Relaxed crystal structures

Cs2PdAs2 (Cmcm), relaxed in r2SCAN+rVV10:
{"group": "Cmcm", "cell": {"a": 6.997, "b": 14.956, "c": 6.332}, "sites": [["Cs", "4c", 0, 0.2081, 0.25], ["Cs", "4c", 0, 0.5893, 0.25], ["Pd", "4a", 0, 0, 0], ["As", "8g", 0.1714, 0.8979, 0.25]]}

K2CuAs (Cmcm), relaxed in r2SCAN+rVV10:
{"group": "Cmcm", "cell": {"a": 9.944, "b": 7.527, "c": 5.786}, "sites": [["K", "8g", 0.169, 0.3544, 0.25], ["Cu", "4a", 0, 0, 0], ["As", "4c", 0, 0.7589, 0.25]]}

KLi2As (Pmmn), relaxed in r2SCAN+rVV10:
{"group": "Pmmn", "origin": 2, "cell": {"a": 4.432, "b": 6.641, "c": 6.218}, "sites": [["K", "2a", 0.25, 0.25, 0.1004], ["Li", "4e", 0.25, 0.0539, 0.5979], ["As", "2b", 0.25, 0.75, 0.3364]]}

SmAsTe (Pnma), relaxed in r2SCAN+rVV10:
{"group": "Pnma", "cell": {"a": 7.636, "b": 4.085, "c": 10.048}, "sites": [["Sm", "4c", 0.2285, 0.25, 0.1583], ["As", "4c", 0.0938, 0.25, 0.4613], ["Te", "4c", 0.0874, 0.25, 0.8516]]}

Rb2PtAs2 (Cmcm), relaxed in r2SCAN+rVV10:
{"group": "Cmcm", "cell": {"a": 6.592, "b": 14.595, "c": 6.214}, "sites": [["Rb", "4c", 0, 0.2048, 0.25], ["Rb", "4c", 0, 0.5848, 0.25], ["Pt", "4a", 0, 0, 0], ["As", "8g", 0.1837, 0.8937, 0.25]]}

K2SiAs2 (Ibam), relaxed in r2SCAN+rVV10:
{"group": "Ibam", "cell": {"a": 6.932, "b": 13.216, "c": 6.323}, "sites": [["K", "8j", 0.1629, 0.3563, 0], ["Si", "4a", 0, 0, 0.25], ["As", "8j", 0.1688, 0.101, 0]]}

K2Zn5As4 (Cmcm), relaxed in r2SCAN+rVV10:
{"group": "Cmcm", "cell": {"a": 11.494, "b": 6.998, "c": 11.547}, "sites": [["K", "8e", 0.2159, 0, 0], ["Zn", "4c", 0, 0.0073, 0.25], ["Zn", "8f", 0, 0.3463, 0.6085], ["Zn", "8g", 0.143, 0.3885, 0.25], ["As", "8f", 0, 0.2751, 0.0981], ["As", "8g", 0.1588, 0.7583, 0.25]]}

Ca3Al2As4 (C2/c), relaxed in r2SCAN+rVV10:
{"group": "C2/c", "cell": {"a": 12.941, "b": 10.085, "c": 6.597, "beta": 90.96}, "sites": [["Ca", "4e", 0, 0.099, 0.25], ["Ca", "8f", 0.1211, 0.3722, 0.9746], ["Al", "8f", 0.2039, 0.1243, 0.5891], ["As", "8f", 0.111, 0.3298, 0.4764], ["As", "8f", 0.1544, 0.0885, 0.9391]]}

LiBeAs (P4/nmm), relaxed in r2SCAN+rVV10:
{"group": "P4/nmm", "origin": 2, "cell": {"a": 3.729, "c": 6.17}, "sites": [["Li", "2c", 0.25, 0.25, 0.3493], ["Be", "2a", 0.75, 0.25, 0], ["As", "2c", 0.25, 0.25, 0.7766]]}

KZnAs (P-6m2), relaxed in r2SCAN+rVV10:
{"group": "P-6m2", "cell": {"a": 4.185, "c": 5.116}, "sites": [["K", "1a", 0, 0, 0], ["Zn", "1d", "1/3", "2/3", 0.5], ["As", "1f", "2/3", "1/3", 0.5]]}
